Relaxed structures from a DFT study of a Si dangling bond (backed by two Ge and one O) near the interface of HfO2/SiO2 on Si0.75Ge0.25(001) strained to Si

They can include metastable forms and reference structures, such as a clean host or a free molecule. Learned potentials proposed many of the starting structures, and made any amorphous part.

A reaction's end (Ge22H4Hf33O130Si100, charge -1, net moment 1 μB), relaxed in r2SCAN:
289
Lattice="10.8885 0 0 0 10.8885 0 1.0626 -0.3853 38.1647" pbc="T T T"
Si 1.591 1.522 0.019
O 8.382 8.033 0.148
Si 4.015 3.692 0.199
Si 2.027 7.028 0.337
Si 9.499 9.216 0.252
Si 7.24 6.912 0.433
Si 7.507 1.757 0.49
Si 9.18 3.481 0.492
Si 4.087 9.41 0.454
Ge 0.142 2.516 1.639
Si 5.677 2.681 1.638
Si 3.054 5.363 1.61
Si 0.286 8.097 1.555
Si 8.493 10.865 1.647
Ge 2.841 0.097 1.731
Ge 8.34 5.297 1.749
Ge 5.617 8.082 1.673
Ge 1.564 4.018 2.945
Si 9.853 6.699 2.976
Si 1.599 9.431 3.045
Ge 7.052 9.508 3.008
Si 4.389 1.275 3.055
Si 6.946 3.996 3.145
Si 4.352 6.653 3.102
Si 9.807 1.191 3.159
Ge 2.981 2.65 4.39
Si 8.393 2.613 4.425
Si 0.251 5.367 4.407
Si 2.956 8.059 4.396
Ge 8.455 8.066 4.373
Si 5.68 5.363 4.533
Si 0.286 10.746 4.492
Si 5.697 10.83 4.45
Si 1.619 1.279 5.817
Si 7.055 1.271 5.798
Si 4.292 4.015 5.823
Si 9.77 4.001 5.783
Si 1.609 6.713 5.761
Si 7.071 6.74 5.832
Si 4.324 9.438 5.788
Si 9.781 9.428 5.807
Si 2.998 -0.055 7.174
Si 0.246 2.646 7.175
Ge 5.656 2.619 7.161
Ge 2.947 5.386 7.202
Si 8.444 5.382 7.176
Ge 0.226 8.034 7.17
Si 5.697 8.103 7.19
Ge 8.416 10.8 7.186
Ge 1.604 9.469 8.548
Si 4.327 1.277 8.597
Si 9.788 1.288 8.56
Si 1.577 4.012 8.575
Ge 7.035 4.033 8.553
Si 4.354 6.736 8.572
Si 9.758 6.709 8.609
Si 7.045 9.45 8.587
Si 11.085 -0.089 9.931
Si 2.986 2.702 9.921
Si 5.724 -0.054 9.953
Ge 8.395 2.62 9.966
Si 5.672 5.383 9.963
Si 11.129 5.365 9.968
Ge 2.999 8.097 9.975
Si 8.401 8.099 9.961
Si 1.595 1.307 11.158
Si 9.734 4.035 11.303
Si 1.595 6.73 11.343
Si 7.021 6.748 11.306
Si 4.404 9.488 11.309
Si 7.035 1.267 11.413
Si 4.345 4.032 11.374
Si 9.733 9.464 11.371
Ge 2.999 0.031 12.543
Ge 11.089 2.578 12.559
Ge 8.37 5.4 12.714
Si 3.012 5.459 12.717
Si 11.134 8.106 12.703
Si 8.372 -0.098 12.814
Si 5.697 2.656 12.784
Ge 5.714 8.116 12.759
Ge 1.592 4 13.895
Si 1.674 9.525 13.906
Si 4.324 1.264 14.11
Si 9.795 1.252 14.088
Si 9.775 6.779 14.098
Si 7.012 4.037 14.183
Si 4.263 6.849 14.2
Ge 7.06 9.453 14.359
Si 2.669 2.441 15.249
Si 10.953 5.142 15.247
Si 0.575 0.117 15.32
Si 8.741 2.908 15.339
Si 3.288 8.707 15.385
Si 5.089 10.347 15.429
Si 5.867 5.704 15.458
Si 8.279 7.772 15.634
O 1.602 1.312 15.771
O 9.853 4.033 15.827
O 7.098 6.681 15.919
H 0.837 5.748 16.354
O 3.081 3.261 16.593
O 8.2 2.149 16.688
O 11.213 10.194 16.734
H 5.337 -0.12 16.839
O 5.114 5.377 16.873
O 2.509 8.605 16.867
O 8.925 8.044 17.129
Si 1.301 9.319 17.708
Si 2.612 3.344 18.134
O 6.504 3.549 18.05
Si 7.876 2.698 18.172
O 10.042 5.875 18.167
O 1.088 3.942 18.26
Si 5.326 4.633 18.28
Si 9.805 7.467 18.369
O 11.245 8.203 18.406
O 9.246 3.435 18.681
O 2.697 1.866 18.758
O 3.846 4.182 18.807
Si 10.52 4.462 18.821
O 1.967 10.229 18.873
O 7.438 1.496 19.135
O 5.948 5.572 19.447
Si 2.066 0.732 19.701
O 9.016 7.724 19.794
O 0.564 1.264 20.052
O 6.657 10.076 20.155
Si 7.525 0.549 20.425
O 10.739 4.732 20.391
O 9.121 0.263 20.609
Si 6.382 5.203 20.964
O 2.919 0.568 21.058
Si 10.384 1.042 21.219
O 7.827 4.548 21.243
Si 9.201 8.002 21.383
Hf 5.987 8.814 21.492
O 5.277 4.176 21.6
O 6.377 6.679 21.66
O 10.366 8.974 21.74
O 7.071 1.222 21.813
O 3.242 5.777 21.823
Hf 9.713 4.478 21.991
O 4.125 8.253 22.009
O 10.025 2.431 22.056
O 9.329 6.596 22.244
O 7.86 8.581 22.209
O 2.845 3.159 22.326
O 1.533 7.71 22.319
Si 3.88 4.385 22.352
O 11.035 0.299 22.506
Si 3.003 7.209 22.524
O 5.376 10.303 22.745
Hf 3.141 1.055 22.961
O 11.283 4.835 23.304
Hf 0.682 9.257 23.288
Hf 7.58 6.665 23.485
O 2.574 9.971 23.459
Hf 6.569 0.875 23.702
O 4.899 1.99 23.741
O 1.579 1.838 23.895
O 3.828 4.625 24.009
O 6.459 5.043 23.969
Hf 10.424 1.564 24.124
O 8.85 4.893 24.11
O 8.398 2.011 24.162
O 3.344 7.24 24.199
O 5.87 7.656 24.169
Hf 1.833 3.854 24.335
Hf 4.426 9.227 24.296
O 11.452 7.863 24.825
Hf 10.42 6.067 24.886
O 8.719 7.492 24.934
O 10.619 10.626 24.896
Hf 5.027 5.961 25.131
O 6.205 10.181 25.061
O 3.704 0.374 25.209
Hf 7.49 3.64 25.162
O 10.989 3.101 25.414
O 1.37 5.514 25.619
O 6.572 1.708 25.705
Hf 4.532 2.239 25.877
O 2.706 3.043 26.059
O 5.577 4.051 26.076
Hf 2.145 7.351 26.174
O 3.704 8.808 26.194
O 6.68 6.326 26.462
O 3.75 6.06 26.658
O 8.581 9.815 26.678
O 9.78 6.045 26.754
Hf 6.8 -0.197 26.928
Hf 8.285 7.634 26.934
O 1.438 0.81 26.994
O 7.985 3.811 27.048
O 1.274 9.16 27.028
Hf 10.503 10.453 26.954
Hf 3.002 10.513 27.066
O 9.905 1.488 27.191
Hf 0.927 2.751 27.323
O 4.68 0.931 27.502
O 6.472 8.865 27.718
Hf 6.499 4.97 28.036
O 1.937 6.947 28.227
O 9.968 8.005 28.158
O 7.253 1.187 28.35
O 10.381 3.965 28.334
Hf 8.866 2.552 28.531
O 2.228 3.84 28.471
O 4.891 3.726 28.591
Hf 3.373 5.512 28.651
O 8.012 6.234 28.675
Hf 9.946 5.908 28.899
O 5.212 6.44 28.998
O 2.759 9.782 29.032
O 10.607 10.381 29.03
Hf 0.825 8.562 29.142
Hf 5.582 1.94 29.358
O 0.911 1.916 29.474
O 7.284 3.532 29.541
Hf 5.732 8.382 29.549
O 5.397 10.55 29.82
O 3.709 1.572 30.032
O 11.054 6.994 30.261
O 9.276 1.956 30.419
Hf 2.33 3.022 30.357
O 2.895 5.159 30.533
O 7.351 8.229 30.512
Hf 10.884 0.547 30.735
Hf 3.596 10.434 30.69
O 9.505 4.767 30.812
O 4.374 8.539 31.049
O 0.893 9.418 31.047
O 5.814 2.598 31.367
Hf 7.896 3.317 31.549
O 1.923 0.925 31.736
O 0.997 3.755 31.767
Si 10.525 4.59 32.046
Si 7.676 8.448 32.081
O 3.454 3.431 32.239
O 7.043 5.013 32.211
O 9.139 7.893 32.35
Hf 11.131 7.94 32.319
O 9.851 0.136 32.402
O 2.352 7.274 32.415
O 7.43 10.002 32.42
Hf 2.467 5.244 32.614
O 7.764 1.741 32.725
Si 4.806 2.666 32.657
O 11.191 5.872 32.756
O 6.46 7.655 32.903
O 3.158 9.904 32.863
Si 8.374 0.29 33.042
O 4.247 1.16 32.972
Si 2.718 0.555 33.143
O 9.621 3.687 33.094
O 4.678 6.011 33.075
Hf 4.008 8.017 33.131
Si 6.326 6.002 33.237
O 5.469 3.375 33.963
O 11.145 8.762 34.114
O 1.891 0.914 34.44
O 2.431 5.259 34.564
O 8.244 0.098 34.658
O 7.102 5.915 34.666
Si 9.898 3.521 34.763
O 11.464 3.082 34.925
O 3.37 7.672 34.976
O 8.763 2.541 35.325
O 3.481 2.657 35.33
O 9.554 4.983 35.321
O 9.198 7.524 35.411
Si 1.896 2.21 35.459
Si 5.107 2.833 35.493
Si 10.711 8.159 35.548
O 6.177 1.585 35.589
Si 8.42 6.115 35.614
Si 2.41 6.495 35.608
Si 7.789 1.272 35.676
O 11.772 6.977 35.856
O 5.447 3.763 36.787
O 10.803 9.196 36.817
O 1.643 1.859 36.974
O 2.848 5.918 37.056
O 7.859 5.965 37.123
O 8.123 0.808 37.17
H 10.585 3.581 37.302
H 2.754 -0.129 37.389
O 3.998 2.12 38.068
O 4.056 7.9 38.104

A reaction's end (Ge22H4Hf33O130Si100, charge -1, net moment 1 μB), relaxed in HSE06:
289
Lattice="10.8885 0 0 0 10.8885 0 1.0626 -0.3853 38.1647" pbc="T T T"
Si 1.586 1.519 0.035
Si 4.01 3.679 0.211
O 8.385 8.029 0.173
Si 2.029 7.029 0.344
Si 9.502 9.208 0.266
Si 7.24 6.912 0.445
Si 7.503 1.75 0.507
Si 9.174 3.468 0.512
Si 4.083 9.411 0.473
Si 3.052 5.358 1.614
Si 0.288 8.091 1.567
Ge 2.834 0.099 1.749
Ge 0.14 2.507 1.651
Si 5.673 2.673 1.652
Ge 5.613 8.078 1.686
Si 8.493 10.858 1.655
Ge 8.338 5.291 1.76
Ge 1.563 4.014 2.95
Si 9.856 6.692 2.982
Ge 7.052 9.503 3.016
Si 4.395 1.266 3.069
Si 4.351 6.642 3.109
Si 1.598 9.422 3.057
Si 9.806 1.179 3.168
Si 6.943 3.989 3.153
Ge 2.981 2.644 4.393
Si 8.394 2.608 4.426
Si 0.25 5.36 4.412
Si 2.958 8.051 4.399
Ge 8.456 8.058 4.376
Si 5.679 5.356 4.54
Si 0.286 10.737 4.5
Si 5.7 10.822 4.46
Si 1.618 1.274 5.819
Si 7.056 1.268 5.799
Si 4.29 4.01 5.826
Si 9.769 3.995 5.784
Si 1.608 6.707 5.761
Si 7.071 6.734 5.834
Si 4.324 9.431 5.79
Si 9.78 9.422 5.81
Si 2.999 -0.059 7.171
Si 0.246 2.641 7.173
Ge 5.656 2.614 7.16
Ge 2.946 5.382 7.202
Si 8.445 5.377 7.174
Ge 0.226 8.028 7.169
Si 5.698 8.098 7.189
Ge 8.416 10.796 7.186
Ge 7.034 4.029 8.549
Ge 1.604 9.465 8.544
Si 4.326 1.271 8.595
Si 9.789 1.284 8.556
Si 1.575 4.007 8.572
Si 4.356 6.732 8.569
Si 9.757 6.703 8.607
Si 7.043 9.445 8.584
Si 5.725 -0.058 9.947
Si 11.084 -0.093 9.924
Si 2.986 2.699 9.913
Ge 8.395 2.615 9.961
Si 5.671 5.379 9.956
Si 11.13 5.36 9.962
Ge 3.001 8.095 9.97
Si 8.4 8.095 9.953
Si 1.594 1.304 11.145
Si 9.734 4.033 11.295
Si 1.595 6.726 11.335
Si 7.019 6.746 11.292
Si 4.406 9.485 11.302
Si 7.033 1.262 11.407
Si 4.344 4.029 11.364
Si 9.732 9.461 11.36
Ge 2.999 0.031 12.53
Ge 11.089 2.573 12.546
Ge 8.368 5.401 12.698
Si 3.016 5.46 12.705
Ge 5.717 8.113 12.75
Si 11.132 8.102 12.689
Si 8.373 -0.103 12.801
Si 5.694 2.654 12.771
Ge 1.593 4 13.875
Si 1.674 9.521 13.888
Si 9.793 1.246 14.073
Si 4.323 1.264 14.095
Si 9.772 6.779 14.082
Si 7.01 4.037 14.162
Si 4.266 6.847 14.19
Ge 7.064 9.448 14.344
Si 2.668 2.44 15.233
Si 10.945 5.138 15.222
Si 0.577 0.115 15.298
Si 8.734 2.906 15.317
Si 5.873 5.701 15.445
Si 3.29 8.707 15.363
Si 5.09 10.344 15.403
Si 8.281 7.769 15.624
O 1.6 1.311 15.738
O 9.844 4.031 15.789
O 7.102 6.679 15.899
H 0.818 5.737 16.338
O 3.069 3.254 16.581
O 8.193 2.156 16.668
O 11.224 10.199 16.714
H 5.338 -0.13 16.814
O 2.518 8.614 16.848
O 5.132 5.365 16.862
O 8.928 8.038 17.117
Si 1.312 9.326 17.687
Si 2.606 3.348 18.121
O 6.504 3.538 18.053
Si 7.882 2.698 18.155
O 10.058 5.888 18.167
O 1.091 3.957 18.253
Si 5.331 4.624 18.27
Si 9.816 7.477 18.357
O 11.252 8.215 18.382
O 9.246 3.449 18.648
O 2.679 1.875 18.751
O 3.848 4.178 18.784
Si 10.522 4.469 18.811
O 1.975 10.236 18.854
O 7.466 1.493 19.122
O 5.945 5.559 19.442
Si 2.06 0.733 19.688
O 9.039 7.741 19.785
O 11.442 1.243 20.046
O 6.653 10.084 20.142
Si 7.523 0.552 20.415
O 10.722 4.716 20.383
O 9.114 0.26 20.623
O 2.912 0.58 21.044
Si 6.371 5.202 20.962
Si 10.381 1.037 21.219
O 7.812 4.55 21.253
Si 9.2 7.999 21.378
Hf 5.982 8.813 21.47
O 5.263 4.186 21.601
O 6.363 6.678 21.651
O 7.057 1.225 21.797
O 3.232 5.788 21.833
O 10.352 8.966 21.774
Hf 9.703 4.477 21.988
O 4.13 8.256 22.01
O 10.026 2.426 22.053
O 9.317 6.589 22.229
O 7.85 8.567 22.188
O 2.84 3.174 22.333
O 1.541 7.728 22.321
Si 3.871 4.398 22.357
O 11.035 0.299 22.505
Si 3.005 7.221 22.528
O 5.4 10.285 22.744
Hf 3.125 1.064 22.948
O 11.263 4.83 23.309
Hf 0.687 9.265 23.296
Hf 7.571 6.665 23.477
O 2.585 9.982 23.453
Hf 6.566 0.879 23.689
O 4.883 1.973 23.73
O 1.571 1.851 23.884
O 3.824 4.633 24.01
O 6.455 5.048 23.978
Hf 10.424 1.574 24.117
O 8.841 4.898 24.106
O 8.393 2.018 24.158
O 3.345 7.251 24.2
O 5.868 7.651 24.178
Hf 1.827 3.863 24.34
Hf 4.431 9.233 24.297
O 11.449 7.868 24.828
O 10.622 -0.245 24.898
Hf 10.411 6.072 24.884
O 8.713 7.482 24.929
Hf 5.027 5.96 25.141
O 6.203 10.195 25.062
O 3.698 0.375 25.22
Hf 7.482 3.646 25.168
O 10.991 3.098 25.417
O 1.363 5.524 25.61
O 6.562 1.72 25.685
Hf 4.524 2.233 25.863
O 2.701 3.045 26.054
O 5.57 4.052 26.081
Hf 2.142 7.356 26.177
O 3.694 8.816 26.19
O 6.676 6.326 26.473
O 3.742 6.069 26.662
O 8.587 9.815 26.679
O 9.775 6.053 26.754
Hf 6.807 -0.191 26.925
Hf 8.288 7.631 26.935
O 1.44 0.812 27.006
O 1.273 9.167 27.035
Hf 10.509 10.467 26.957
O 7.972 3.812 27.056
Hf 3.001 10.515 27.075
O 9.91 1.497 27.205
Hf 0.925 2.752 27.329
O 4.68 0.945 27.499
O 6.48 8.88 27.725
Hf 6.5 4.978 28.047
O 1.935 6.95 28.226
O 9.968 7.997 28.165
O 7.247 1.199 28.342
O 10.377 3.97 28.335
Hf 8.861 2.56 28.537
O 2.229 3.839 28.475
O 4.895 3.745 28.612
Hf 3.372 5.514 28.654
O 8.013 6.24 28.677
Hf 9.947 5.915 28.902
O 5.204 6.456 29
O 2.761 9.783 29.041
O 10.609 10.38 29.029
Hf 0.823 8.565 29.144
Hf 5.581 1.947 29.36
O 0.909 1.922 29.489
O 7.284 3.533 29.552
Hf 5.736 8.395 29.554
O 5.393 10.557 29.814
O 3.712 1.578 30.038
O 11.054 6.997 30.263
O 9.267 1.951 30.419
Hf 2.331 3.028 30.362
O 2.885 5.156 30.533
O 7.351 8.248 30.522
Hf 10.879 0.546 30.736
Hf 3.6 10.444 30.696
O 9.516 4.757 30.827
O 0.878 9.418 31.047
O 4.388 8.558 31.062
O 5.822 2.591 31.378
Hf 7.901 3.316 31.561
O 1.924 0.919 31.739
O 1.008 3.757 31.782
Si 10.536 4.587 32.058
Si 7.685 8.456 32.087
O 3.467 3.442 32.234
O 7.049 5.009 32.232
O 9.146 7.901 32.346
Hf 11.135 7.94 32.325
O 9.855 0.144 32.407
O 2.363 7.279 32.42
O 7.441 10.005 32.438
Hf 2.476 5.25 32.618
O 7.778 1.743 32.736
Si 4.808 2.666 32.66
O 11.204 5.873 32.752
O 6.476 7.658 32.908
O 3.163 9.911 32.867
O 4.24 1.165 32.97
Si 8.384 0.294 33.054
Si 2.716 0.556 33.146
O 9.637 3.691 33.112
O 4.694 6.025 33.085
Hf 4.017 8.023 33.138
Si 6.34 6.01 33.248
O 5.462 3.365 33.974
O 11.142 8.755 34.123
O 1.891 0.919 34.441
O 2.443 5.274 34.566
O 8.254 0.102 34.668
O 7.112 5.927 34.677
Si 9.907 3.519 34.779
O 11.471 3.083 34.946
O 3.382 7.682 34.981
O 8.779 2.533 35.335
O 3.486 2.644 35.34
O 9.551 4.975 35.341
O 9.212 7.516 35.428
Si 1.9 2.204 35.47
Si 5.109 2.822 35.502
O 6.189 1.585 35.593
Si 8.426 6.115 35.629
Si 2.426 6.505 35.612
Si 10.721 8.156 35.559
Si 7.798 1.273 35.686
O 11.789 6.984 35.862
O 5.444 3.743 36.801
O 10.808 9.184 36.833
O 1.65 1.853 36.983
O 2.857 5.931 37.06
O 7.861 5.972 37.134
O 8.123 0.816 37.182
H 10.576 3.559 37.32
H 2.733 -0.143 37.424
O 3.996 2.107 38.088
O 4.054 7.902 38.124
